Relaxed structures from a DFT study of As on N's site next to a vacancy of Ga in GaN (P63mc)

They can include metastable forms and reference structures, such as a clean host or a free molecule. Learned potentials proposed many of the starting structures, and made any amorphous part.

A periodic cell (AsGa77N77, net moment 1 μB), relaxed in HSE06:
155
Lattice="11.1438 -2.7574 5.1846 -1.592 -8.2721 10.3692 6.3679 -5.5148 -10.3692" pbc="T T T"
N 7.96 -6.439 -8.414
Ga 6.366 -7.355 -7.779
N 12.731 -7.363 -5.851
N 6.364 -7.346 -5.827
N 9.546 -7.346 -5.819
N 4.751 -4.6 -5.842
Ga 6.376 -9.18 -5.186
Ga 4.766 -6.436 -5.192
Ga 7.949 -6.424 -5.171
Ga 11.143 -6.438 -5.188
N 6.291 -3.657 -3.284
N 6.37 -9.191 -3.234
N 9.555 -9.188 -3.241
N 12.734 -9.19 -3.242
N 15.916 -9.197 -3.24
N 4.76 -6.442 -3.242
N 7.936 -6.424 -3.219
N 11.135 -6.425 -3.223
N 3.151 -3.671 -3.243
Ga 4.782 -10.095 -2.583
Ga 7.964 -10.103 -2.593
Ga 11.142 -10.109 -2.595
Ga 14.323 -10.112 -2.598
Ga 6.355 -7.356 -2.586
Ga 12.724 -7.352 -2.596
Ga 15.907 -7.357 -2.605
Ga 9.534 -7.346 -2.596
Ga 4.733 -4.601 -2.614
Ga 7.795 -4.601 -2.448
N 4.723 -4.613 -0.666
N 6.371 -12.869 -0.628
N 4.768 -10.117 -0.632
N 7.959 -10.119 -0.639
N 11.145 -10.124 -0.64
N 14.316 -10.112 -0.644
N 3.169 -7.363 -0.643
N 6.35 -7.383 -0.638
N 9.556 -7.371 -0.648
N 12.715 -7.339 -0.641
N 11.142 -4.531 -0.584
N 3.184 -1.84 -0.64
Ga 6.437 -3.77 -0.188
Ga 4.777 -11.95 0.005
Ga 7.967 -11.953 0.005
Ga 11.149 -11.964 0
Ga 14.328 -11.951 0.001
Ga 6.367 -9.201 0.005
Ga 9.548 -9.202 0.001
Ga 12.725 -9.189 -0.004
Ga 4.771 -6.443 -0.018
Ga 7.952 -6.376 -0.046
Ga 11.117 -6.439 0.011
Ga 14.314 -6.43 -0.007
As 9.473 -3.763 0.029
Ga 3.175 -3.679 -0.004
Ga 1.599 -0.921 0.005
N 6.416 -3.704 1.847
N 4.775 -6.444 1.94
N 3.193 -3.678 1.95
N 9.62 -3.643 1.944
N 9.557 -14.715 1.954
N 4.769 -11.953 1.956
N 7.959 -11.958 1.959
N 11.138 -11.958 1.958
N 14.323 -11.954 1.955
N 3.172 -9.193 1.952
N 6.369 -9.204 1.96
N 9.546 -9.202 1.959
N 12.724 -9.194 1.951
N 1.588 -6.435 1.952
N 7.959 -6.446 1.951
N 11.133 -6.431 1.958
Ga 4.804 -4.598 2.543
Ga 6.377 -1.869 2.548
Ga 6.365 -12.872 2.594
Ga 9.546 -12.877 2.605
Ga 12.73 -12.871 2.593
Ga 4.769 -10.11 2.587
Ga 7.956 -10.124 2.607
Ga 11.137 -10.119 2.596
Ga 14.317 -10.114 2.589
Ga 3.184 -7.351 2.585
Ga 6.366 -7.361 2.583
Ga 9.542 -7.363 2.591
Ga 12.723 -7.359 2.593
Ga 1.599 -4.596 2.589
Ga 7.968 -4.612 2.568
Ga 11.192 -4.605 2.607
Ga 3.186 -1.841 2.594
N 14.328 -15.626 4.544
N 6.351 -12.868 4.545
N 12.722 -12.872 4.548
N 1.589 -10.105 4.541
N 4.773 -10.103 4.536
N 6.37 -7.358 4.544
N 9.548 -7.364 4.549
N 12.721 -7.356 4.546
N 3.192 -7.347 4.54
N 1.6 -4.586 4.542
N 4.789 -4.592 4.513
N 7.97 -4.594 4.521
N 11.148 -4.599 4.548
N 9.53 -12.866 4.568
N 7.954 -10.131 4.569
N 11.135 -10.116 4.552
Ga 12.725 -14.712 5.173
Ga 7.922 -11.968 5.232
Ga 11.129 -11.952 5.192
Ga 14.319 -11.953 5.182
Ga 4.751 -11.948 5.159
Ga 3.188 -9.186 5.177
Ga 6.367 -9.196 5.189
Ga 9.543 -9.202 5.195
Ga 12.73 -9.195 5.182
Ga 1.615 -6.418 5.186
Ga 4.784 -6.429 5.172
Ga 7.959 -6.437 5.174
Ga 11.136 -6.442 5.187
Ga 3.196 -3.673 5.171
Ga 6.372 -3.679 5.17
Ga 9.555 -3.678 5.179
N 12.722 -14.707 7.128
N 3.18 -9.179 7.129
N 6.374 -9.199 7.149
N 1.601 -6.426 7.14
N 4.781 -6.432 7.131
N 7.959 -6.435 7.132
N 11.143 -6.439 7.14
N 7.879 -11.986 7.221
N 11.117 -11.95 7.154
N 9.538 -9.205 7.155
Ga 9.516 -12.862 7.782
Ga 12.723 -12.869 7.771
Ga 1.605 -10.111 7.778
Ga 4.765 -10.109 7.761
Ga 7.951 -10.135 7.802
Ga 11.144 -10.107 7.783
Ga 6.369 -7.357 7.774
Ga 9.549 -7.356 7.777
Ga 0.017 -7.342 7.792
Ga 3.19 -7.348 7.777
N 4.779 -10.112 9.712
N 11.171 -10.092 9.737
N 3.187 -7.359 9.731
N 6.38 -7.376 9.731
N 9.56 -7.342 9.731
N 8.035 -10.139 9.792
Ga 11.18 -11.912 10.389
Ga 3.191 -9.204 10.367
Ga 6.372 -9.219 10.368
Ga 9.601 -9.166 10.392
N 11.162 -11.936 12.333
N 6.378 -9.198 12.319
N 9.576 -9.175 12.337
Ga 7.983 -10.069 12.969

A periodic cell (AsGa77N77, charge -3), relaxed in HSE06:
155
Lattice="11.1438 -2.7574 5.1846 -1.592 -8.2721 10.3692 6.3679 -5.5148 -10.3692" pbc="T T T"
N 7.977 -6.422 -8.452
Ga 6.376 -7.323 -7.824
N 9.56 -7.366 -5.852
N 6.373 -7.285 -5.927
N 12.732 -7.353 -5.824
N 4.777 -4.571 -5.849
Ga 9.546 -9.188 -5.173
Ga 6.371 -9.138 -5.242
Ga 4.785 -6.427 -5.165
Ga 7.957 -6.426 -5.161
Ga 11.125 -6.446 -5.161
N 15.916 -9.184 -3.268
N 4.542 -6.292 -3.332
N 8.201 -6.292 -3.328
N 9.634 -9.205 -3.229
N 12.771 -9.191 -3.235
N 11.205 -6.44 -3.217
N 6.373 -3.666 -3.233
N 3.167 -3.617 -3.222
As 6.368 -8.509 -2.994
Ga 4.731 -10.096 -2.554
Ga 8.005 -10.099 -2.551
Ga 11.184 -10.11 -2.589
Ga 14.346 -10.119 -2.604
Ga 12.762 -7.357 -2.582
Ga 15.924 -7.357 -2.593
Ga 9.538 -7.347 -2.606
Ga 4.777 -4.617 -2.609
Ga 7.966 -4.619 -2.604
N 14.33 -10.127 -0.671
N 6.368 -12.859 -0.642
N 4.732 -10.145 -0.574
N 8.002 -10.148 -0.571
N 11.163 -10.115 -0.631
N 3.172 -7.362 -0.64
N 9.571 -7.36 -0.634
N 12.754 -7.359 -0.628
N 4.775 -4.59 -0.643
N 7.969 -4.588 -0.636
N 11.148 -4.593 -0.635
N 3.188 -1.829 -0.647
N 6.369 -7.359 -0.285
Ga 4.765 -11.959 0.014
Ga 7.972 -11.962 0.019
Ga 11.147 -11.949 0.003
Ga 14.337 -11.946 0.007
Ga 6.367 -9.196 -0.011
Ga 9.564 -9.191 0.014
Ga 12.763 -9.202 0.017
Ga 7.95 -6.45 -0.019
Ga 4.789 -6.449 -0.019
Ga 11.149 -6.441 -0.006
Ga 14.343 -6.438 0.02
Ga 3.194 -3.679 -0.023
Ga 6.37 -3.695 -0.012
Ga 1.598 -0.91 -0.022
N 9.552 -14.713 1.948
N 1.58 -6.435 1.942
N 3.184 -3.669 1.928
N 9.549 -3.672 1.948
N 4.773 -11.964 1.958
N 7.961 -11.968 1.968
N 11.106 -11.957 1.959
N 14.243 -11.963 1.951
N 3.172 -9.187 1.976
N 6.36 -9.245 1.992
N 9.54 -9.189 1.973
N 12.682 -9.2 1.963
N 4.728 -6.413 1.984
N 8 -6.416 1.984
N 11.155 -6.427 1.952
N 6.363 -3.681 1.95
Ga 6.364 -7.358 2.475
Ga 6.365 -12.869 2.597
Ga 9.536 -12.883 2.609
Ga 12.698 -12.869 2.598
Ga 4.768 -10.122 2.599
Ga 7.952 -10.122 2.599
Ga 11.124 -10.115 2.596
Ga 14.347 -10.103 2.573
Ga 12.755 -7.359 2.572
Ga 3.172 -7.344 2.605
Ga 9.562 -7.347 2.593
Ga 1.599 -4.592 2.565
Ga 4.765 -4.595 2.594
Ga 7.96 -4.599 2.585
Ga 11.147 -4.587 2.575
Ga 3.18 -1.843 2.583
Ga 6.359 -1.85 2.593
N 14.317 -15.63 4.537
N 6.366 -12.843 4.526
N 6.365 -7.354 4.501
N 9.561 -7.355 4.548
N 12.74 -7.356 4.535
N 1.607 -4.594 4.499
N 4.78 -4.59 4.547
N 7.955 -4.592 4.538
N 11.146 -4.591 4.53
N 9.542 -12.877 4.561
N 12.717 -12.87 4.556
N 1.585 -10.103 4.554
N 4.765 -10.106 4.557
N 7.965 -10.114 4.556
N 11.136 -10.119 4.553
N 3.173 -7.347 4.561
Ga 7.948 -6.441 5.147
Ga 12.73 -14.707 5.186
Ga 4.775 -11.954 5.186
Ga 7.945 -11.955 5.21
Ga 11.13 -11.954 5.198
Ga 14.318 -11.945 5.2
Ga 3.18 -9.186 5.188
Ga 6.367 -9.182 5.161
Ga 9.55 -9.194 5.183
Ga 12.74 -9.2 5.17
Ga 1.589 -6.404 5.194
Ga 4.786 -6.435 5.162
Ga 11.152 -6.433 5.166
Ga 6.367 -3.675 5.185
Ga 9.544 -3.678 5.164
N 12.751 -14.701 7.136
N 3.193 -9.185 7.141
N 6.372 -9.182 7.128
N 9.562 -9.175 7.131
N 1.617 -6.44 7.145
N 4.795 -6.435 7.129
N 7.96 -6.436 7.104
N 11.151 -6.42 7.111
N 7.985 -11.893 7.155
N 11.143 -11.943 7.151
Ga 9.555 -7.338 7.747
Ga 9.538 -12.876 7.772
Ga 12.731 -12.867 7.787
Ga 1.586 -10.082 7.77
Ga 4.784 -10.118 7.768
Ga 7.97 -10.086 7.778
Ga 11.14 -10.102 7.779
Ga 6.378 -7.351 7.769
Ga -0.003 -7.309 7.773
Ga 3.201 -7.35 7.772
N 4.782 -10.115 9.727
N 7.966 -10.095 9.736
N 11.143 -10.094 9.735
N 3.195 -7.364 9.729
N 6.367 -7.356 9.724
N 9.542 -7.347 9.681
Ga 7.956 -11.945 10.359
Ga 11.141 -11.935 10.37
Ga 3.193 -9.198 10.364
Ga 6.367 -9.19 10.368
Ga 9.554 -9.158 10.373
N 11.136 -11.913 12.323
N 6.349 -9.198 12.324
N 9.525 -9.193 12.324
Ga 7.95 -10.11 12.954

A periodic cell (AsGa77N77, charge -1), relaxed in HSE06:
155
Lattice="11.1438 -2.7574 5.1846 -1.592 -8.2721 10.3692 6.3679 -5.5148 -10.3692" pbc="T T T"
N 7.951 -6.435 -8.426
Ga 6.363 -7.351 -7.777
N 6.374 -7.352 -5.819
N 9.552 -7.355 -5.827
N 12.736 -7.343 -5.801
N 4.786 -4.593 -5.821
Ga 6.36 -9.197 -5.178
Ga 9.539 -9.192 -5.173
Ga 4.786 -6.429 -5.176
Ga 7.968 -6.427 -5.193
Ga 11.141 -6.428 -5.183
N 6.372 -9.172 -3.219
N 9.547 -9.194 -3.224
N 12.734 -9.191 -3.219
N 15.918 -9.191 -3.234
N 4.8 -6.42 -3.215
N 7.988 -6.405 -3.234
N 11.145 -6.438 -3.241
N 3.209 -3.681 -3.221
N 6.408 -3.667 -3.234
Ga 8.091 -4.521 -2.689
Ga 4.776 -10.118 -2.605
Ga 7.956 -10.111 -2.591
Ga 11.144 -10.113 -2.589
Ga 14.329 -10.112 -2.591
Ga 9.563 -7.353 -2.58
Ga 15.918 -7.355 -2.595
Ga 6.403 -7.322 -2.578
Ga 12.735 -7.348 -2.587
Ga 4.822 -4.578 -2.576
N 11.107 -4.637 -0.678
N 6.356 -12.869 -0.648
N 4.788 -10.095 -0.646
N 7.957 -10.109 -0.637
N 11.168 -10.132 -0.638
N 14.345 -10.112 -0.633
N 9.601 -7.438 -0.636
N 12.754 -7.365 -0.634
N 3.223 -7.331 -0.629
N 6.435 -7.3 -0.615
N 4.851 -4.557 -0.613
N 3.167 -1.832 -0.643
As 8.685 -4.178 -0.345
Ga 11.152 -11.961 -0.007
Ga 14.333 -11.957 -0.004
Ga 4.763 -11.947 -0.021
Ga 7.938 -11.943 -0.009
Ga 3.196 -9.179 -0.002
Ga 6.379 -9.17 -0.005
Ga 9.578 -9.237 0.003
Ga 12.749 -9.197 0.001
Ga 4.823 -6.403 0.02
Ga 11.144 -6.43 -0.014
Ga 14.331 -6.432 0.002
Ga 3.205 -3.667 0.001
Ga 1.567 -0.924 -0.017
Ga 8.085 -6.489 0.108
Ga 6.381 -3.54 0.11
N 11.153 -11.951 1.946
N 4.769 -11.949 1.939
N 7.955 -11.945 1.946
N 6.357 -9.193 1.946
N 9.536 -14.702 1.951
N 14.334 -11.941 1.954
N 3.183 -9.19 1.953
N 9.567 -9.206 1.955
N 12.753 -9.194 1.959
N 7.955 -6.489 2.048
N 11.15 -6.454 1.951
N 1.592 -6.433 1.956
N 4.776 -6.431 1.973
N 3.172 -3.677 1.957
N 6.317 -3.659 2.049
N 9.484 -3.717 1.955
Ga 11.086 -4.596 2.537
Ga 6.361 -12.868 2.572
Ga 9.558 -12.864 2.569
Ga 12.746 -12.873 2.585
Ga 4.77 -10.115 2.584
Ga 7.96 -10.099 2.571
Ga 11.16 -10.117 2.592
Ga 14.35 -10.104 2.598
Ga 3.18 -7.353 2.595
Ga 6.353 -7.37 2.625
Ga 9.574 -7.373 2.623
Ga 12.749 -7.35 2.589
Ga 1.583 -4.595 2.596
Ga 4.748 -4.596 2.628
Ga 7.937 -4.61 2.615
Ga 3.175 -1.836 2.589
Ga 6.358 -1.815 2.622
N 14.321 -15.626 4.528
N 6.377 -12.862 4.525
N 9.579 -12.873 4.508
N 12.753 -12.861 4.541
N 4.767 -10.108 4.538
N 7.963 -10.082 4.51
N 11.161 -10.109 4.545
N 3.172 -7.353 4.549
N 12.758 -7.349 4.548
N 11.13 -4.602 4.528
N 1.571 -10.109 4.552
N 6.354 -7.357 4.572
N 9.566 -7.357 4.569
N 1.584 -4.599 4.551
N 4.759 -4.6 4.576
N 7.94 -4.606 4.578
Ga 7.995 -11.927 5.099
Ga 12.745 -14.702 5.183
Ga 11.156 -11.951 5.179
Ga 4.786 -11.943 5.175
Ga 3.164 -9.194 5.183
Ga 6.363 -9.197 5.186
Ga 9.561 -9.195 5.188
Ga 12.753 -9.187 5.186
Ga 1.567 -6.445 5.182
Ga 4.762 -6.44 5.202
Ga 7.959 -6.443 5.194
Ga 11.155 -6.428 5.186
Ga 6.359 -3.675 5.195
Ga 9.543 -3.678 5.168
N 8.052 -11.896 6.998
N 12.739 -14.705 7.14
N 11.158 -11.949 7.126
N 3.172 -9.191 7.136
N 6.362 -9.194 7.127
N 9.561 -9.185 7.132
N 1.575 -6.435 7.137
N 7.959 -6.439 7.149
N 11.142 -6.43 7.143
N 4.769 -6.439 7.151
Ga 9.552 -12.859 7.776
Ga 12.732 -12.867 7.783
Ga 1.572 -10.107 7.766
Ga 4.773 -10.1 7.784
Ga 7.967 -10.116 7.778
Ga 11.139 -10.116 7.774
Ga -0.023 -7.364 7.761
Ga 3.17 -7.352 7.776
Ga 6.369 -7.363 7.781
Ga 9.552 -7.36 7.786
N 7.912 -10.118 9.691
N 11.128 -10.121 9.725
N 4.721 -10.027 9.729
N 9.553 -7.37 9.74
N 3.165 -7.325 9.729
N 6.371 -7.348 9.731
Ga 11.058 -11.965 10.353
Ga 9.497 -9.255 10.353
Ga 3.145 -9.154 10.367
Ga 6.373 -9.205 10.352
N 11.119 -11.959 12.313
N 6.351 -9.189 12.317
N 9.533 -9.2 12.314
Ga 7.933 -10.16 12.905

A periodic cell (AsGa77N77, net moment 1 μB), relaxed in HSE06:
155
Lattice="11.1438 -2.7574 5.1846 -1.592 -8.2721 10.3692 6.3679 -5.5148 -10.3692" pbc="T T T"
N 7.96 -6.438 -8.416
Ga 6.366 -7.354 -7.78
N 12.731 -7.362 -5.852
N 6.364 -7.346 -5.828
N 9.545 -7.345 -5.82
N 4.75 -4.6 -5.844
Ga 6.376 -9.179 -5.187
Ga 4.766 -6.435 -5.194
Ga 7.949 -6.423 -5.172
Ga 11.142 -6.437 -5.189
N 6.29 -3.656 -3.286
N 6.369 -9.19 -3.235
N 9.554 -9.187 -3.243
N 12.733 -9.189 -3.243
N 15.916 -9.196 -3.242
N 4.76 -6.442 -3.243
N 7.936 -6.423 -3.22
N 11.134 -6.424 -3.225
N 3.15 -3.67 -3.244
Ga 4.781 -10.094 -2.585
Ga 7.963 -10.102 -2.594
Ga 11.142 -10.108 -2.597
Ga 14.322 -10.112 -2.599
Ga 6.355 -7.355 -2.587
Ga 12.724 -7.352 -2.598
Ga 15.906 -7.356 -2.607
Ga 9.534 -7.346 -2.598
Ga 4.733 -4.6 -2.616
Ga 7.795 -4.599 -2.45
N 4.722 -4.613 -0.667
N 6.37 -12.869 -0.63
N 4.768 -10.117 -0.634
N 7.958 -10.118 -0.64
N 11.144 -10.124 -0.641
N 14.315 -10.111 -0.645
N 3.169 -7.362 -0.644
N 6.35 -7.382 -0.639
N 9.555 -7.37 -0.649
N 12.714 -7.338 -0.643
N 11.142 -4.53 -0.586
N 3.184 -1.839 -0.642
Ga 6.437 -3.771 -0.19
Ga 7.966 -11.952 0.004
Ga 11.148 -11.963 -0.001
Ga 14.327 -11.951 -0.001
Ga 4.776 -11.95 0.003
Ga 6.367 -9.2 0.004
Ga 9.547 -9.201 -0.001
Ga 12.724 -9.189 -0.005
Ga 4.77 -6.443 -0.019
Ga 7.951 -6.375 -0.045
Ga 11.117 -6.438 0.009
Ga 14.313 -6.43 -0.009
As 9.473 -3.764 0.027
Ga 3.175 -3.678 -0.006
Ga 1.598 -0.92 0.003
N 6.415 -3.703 1.845
N 12.723 -9.194 1.95
N 4.775 -6.443 1.939
N 3.192 -3.677 1.948
N 9.619 -3.642 1.942
N 9.557 -14.715 1.952
N 4.769 -11.953 1.954
N 7.959 -11.957 1.958
N 11.137 -11.958 1.957
N 14.323 -11.954 1.953
N 3.171 -9.193 1.95
N 6.368 -9.203 1.958
N 9.545 -9.201 1.957
N 1.587 -6.434 1.95
N 7.958 -6.446 1.951
N 11.132 -6.431 1.957
Ga 4.804 -4.598 2.542
Ga 6.377 -1.869 2.547
Ga 6.364 -12.871 2.592
Ga 9.546 -12.877 2.603
Ga 12.729 -12.871 2.591
Ga 4.769 -10.11 2.585
Ga 7.956 -10.123 2.606
Ga 11.136 -10.118 2.594
Ga 14.316 -10.114 2.588
Ga 3.183 -7.351 2.584
Ga 6.365 -7.36 2.582
Ga 9.542 -7.363 2.59
Ga 12.722 -7.358 2.592
Ga 1.598 -4.595 2.587
Ga 7.967 -4.612 2.566
Ga 11.191 -4.605 2.605
Ga 3.186 -1.841 2.593
N 14.327 -15.625 4.543
N 6.35 -12.867 4.543
N 12.721 -12.871 4.546
N 1.589 -10.105 4.539
N 4.773 -10.103 4.535
N 6.369 -7.358 4.542
N 9.547 -7.363 4.548
N 12.72 -7.355 4.544
N 3.191 -7.347 4.538
N 1.599 -4.586 4.541
N 4.789 -4.592 4.512
N 7.969 -4.593 4.52
N 11.147 -4.598 4.547
N 9.529 -12.865 4.566
N 7.953 -10.13 4.568
N 11.134 -10.116 4.551
Ga 12.724 -14.711 5.172
Ga 7.921 -11.967 5.23
Ga 11.128 -11.951 5.19
Ga 14.318 -11.953 5.181
Ga 4.75 -11.947 5.157
Ga 3.187 -9.185 5.175
Ga 6.366 -9.195 5.187
Ga 9.542 -9.201 5.194
Ga 12.729 -9.194 5.18
Ga 1.615 -6.417 5.185
Ga 4.783 -6.428 5.171
Ga 7.958 -6.436 5.173
Ga 11.136 -6.441 5.186
Ga 3.195 -3.672 5.17
Ga 6.371 -3.678 5.169
Ga 9.554 -3.678 5.177
N 12.721 -14.707 7.126
N 3.179 -9.178 7.127
N 6.374 -9.199 7.148
N 1.601 -6.425 7.138
N 4.781 -6.431 7.13
N 7.959 -6.434 7.13
N 11.142 -6.438 7.138
N 7.879 -11.985 7.219
N 11.117 -11.95 7.152
N 9.538 -9.205 7.154
Ga 9.516 -12.861 7.78
Ga 12.723 -12.869 7.77
Ga 1.604 -10.11 7.776
Ga 4.765 -10.109 7.759
Ga 7.95 -10.134 7.801
Ga 11.143 -10.106 7.781
Ga 6.369 -7.356 7.772
Ga 9.548 -7.356 7.776
Ga 0.017 -7.341 7.791
Ga 3.189 -7.348 7.776
N 4.778 -10.112 9.71
N 11.17 -10.092 9.735
N 3.186 -7.359 9.73
N 6.38 -7.375 9.73
N 9.559 -7.341 9.73
N 8.034 -10.138 9.79
Ga 11.18 -11.912 10.388
Ga 3.19 -9.204 10.365
Ga 6.371 -9.218 10.366
Ga 9.6 -9.165 10.39
N 11.162 -11.936 12.332
N 6.378 -9.197 12.318
N 9.575 -9.174 12.336
Ga 7.982 -10.068 12.967

A periodic cell (AsGa77N77, charge -2, net moment 1 μB), relaxed in HSE06:
155
Lattice="11.1438 -2.7574 5.1846 -1.592 -8.2721 10.3692 6.3679 -5.5148 -10.3692" pbc="T T T"
N 7.957 -6.431 -8.418
Ga 6.359 -7.35 -7.789
N 9.556 -7.356 -5.834
N 6.376 -7.344 -5.831
N 12.737 -7.344 -5.805
N 4.782 -4.598 -5.833
Ga 6.37 -9.183 -5.181
Ga 9.544 -9.189 -5.173
Ga 4.784 -6.431 -5.185
Ga 7.969 -6.429 -5.207
Ga 11.143 -6.429 -5.186
N 7.976 -6.427 -3.262
N 6.379 -3.665 -3.263
N 6.373 -9.175 -3.222
N 9.549 -9.193 -3.224
N 12.732 -9.19 -3.217
N 15.916 -9.193 -3.248
N 4.793 -6.424 -3.224
N 11.139 -6.442 -3.25
N 3.199 -3.679 -3.228
Ga 8.044 -4.545 -2.7
Ga 4.779 -10.117 -2.604
Ga 7.957 -10.109 -2.592
Ga 11.145 -10.112 -2.587
Ga 14.33 -10.114 -2.597
Ga 15.912 -7.359 -2.605
Ga 6.396 -7.328 -2.584
Ga 9.557 -7.346 -2.582
Ga 12.726 -7.345 -2.578
Ga 4.806 -4.58 -2.586
N 11.266 -4.688 -0.713
N 6.357 -12.868 -0.642
N 4.781 -10.103 -0.644
N 7.956 -10.11 -0.637
N 11.16 -10.127 -0.637
N 14.346 -10.119 -0.637
N 9.59 -7.429 -0.637
N 12.76 -7.386 -0.63
N 3.21 -7.339 -0.633
N 6.398 -7.338 -0.626
N 4.796 -4.57 -0.625
N 3.172 -1.832 -0.64
As 8.552 -4.249 -0.409
Ga 11.146 -11.954 -0.004
Ga 14.335 -11.964 -0.009
Ga 4.763 -11.947 -0.01
Ga 7.94 -11.943 -0.008
Ga 3.191 -9.184 -0.003
Ga 6.369 -9.183 -0.006
Ga 9.574 -9.225 0.001
Ga 12.752 -9.205 -0.001
Ga 4.809 -6.411 0.012
Ga 11.149 -6.421 -0.015
Ga 14.328 -6.43 -0.007
Ga 3.184 -3.67 -0.001
Ga 1.576 -0.923 -0.008
Ga 8.034 -6.497 0.08
Ga 6.344 -3.578 0.081
N 4.772 -11.948 1.948
N 7.957 -11.943 1.946
N 11.15 -11.948 1.948
N 6.359 -9.195 1.946
N 9.54 -14.7 1.951
N 14.334 -11.944 1.953
N 3.185 -9.189 1.95
N 9.565 -9.201 1.953
N 12.751 -9.197 1.957
N 7.95 -6.488 2.034
N 11.149 -6.45 1.954
N 1.597 -6.431 1.955
N 4.775 -6.431 1.967
N 3.17 -3.677 1.955
N 6.313 -3.66 2.036
N 9.518 -3.696 2.136
Ga 6.365 -12.865 2.578
Ga 9.558 -12.864 2.572
Ga 12.744 -12.875 2.582
Ga 4.771 -10.112 2.584
Ga 7.962 -10.098 2.572
Ga 11.157 -10.114 2.589
Ga 14.346 -10.108 2.594
Ga 3.183 -7.353 2.595
Ga 6.356 -7.367 2.621
Ga 9.569 -7.361 2.614
Ga 12.741 -7.35 2.585
Ga 1.583 -4.595 2.598
Ga 4.753 -4.595 2.624
Ga 7.949 -4.601 2.606
Ga 11.102 -4.59 2.56
Ga 3.181 -1.837 2.586
Ga 6.365 -1.822 2.614
N 6.379 -12.859 4.526
N 9.576 -12.872 4.51
N 12.747 -12.859 4.539
N 4.781 -10.106 4.532
N 7.968 -10.084 4.511
N 11.158 -10.107 4.538
N 12.743 -7.355 4.546
N 3.182 -7.35 4.55
N 14.32 -15.604 4.56
N 1.617 -10.105 4.553
N 6.354 -7.359 4.568
N 9.561 -7.354 4.563
N 1.593 -4.594 4.552
N 4.76 -4.599 4.574
N 7.927 -4.614 4.588
N 11.152 -4.61 4.559
Ga 7.995 -11.927 5.118
Ga 9.543 -3.679 5.135
Ga 12.739 -14.697 5.192
Ga 4.778 -11.943 5.161
Ga 11.155 -11.946 5.177
Ga 3.187 -9.191 5.187
Ga 6.369 -9.198 5.186
Ga 9.563 -9.19 5.184
Ga 12.748 -9.189 5.185
Ga 1.577 -6.441 5.184
Ga 4.769 -6.437 5.203
Ga 7.956 -6.443 5.198
Ga 11.149 -6.432 5.192
Ga 6.36 -3.675 5.198
N 8.036 -11.906 7.016
N 12.73 -14.7 7.147
N 11.165 -11.941 7.114
N 3.181 -9.188 7.139
N 6.359 -9.195 7.121
N 9.571 -9.184 7.12
N 1.583 -6.433 7.14
N 11.142 -6.435 7.147
N 4.773 -6.438 7.151
N 7.96 -6.445 7.153
Ga 9.559 -12.859 7.787
Ga 12.729 -12.862 7.79
Ga 1.58 -10.106 7.767
Ga 4.779 -10.108 7.785
Ga 7.971 -10.112 7.789
Ga 11.141 -10.116 7.776
Ga -0.019 -7.363 7.764
Ga 3.176 -7.352 7.777
Ga 6.37 -7.37 7.79
Ga 9.553 -7.366 7.793
N 11.145 -10.113 9.727
N 4.723 -10.036 9.73
N 7.943 -9.968 9.66
N 3.163 -7.326 9.73
N 6.356 -7.331 9.736
N 9.575 -7.342 9.742
Ga 11.096 -11.967 10.354
Ga 3.155 -9.158 10.366
Ga 6.383 -9.205 10.353
Ga 9.515 -9.23 10.356
N 11.137 -11.954 12.321
N 6.355 -9.187 12.322
N 9.544 -9.191 12.322
Ga 7.945 -10.148 12.93
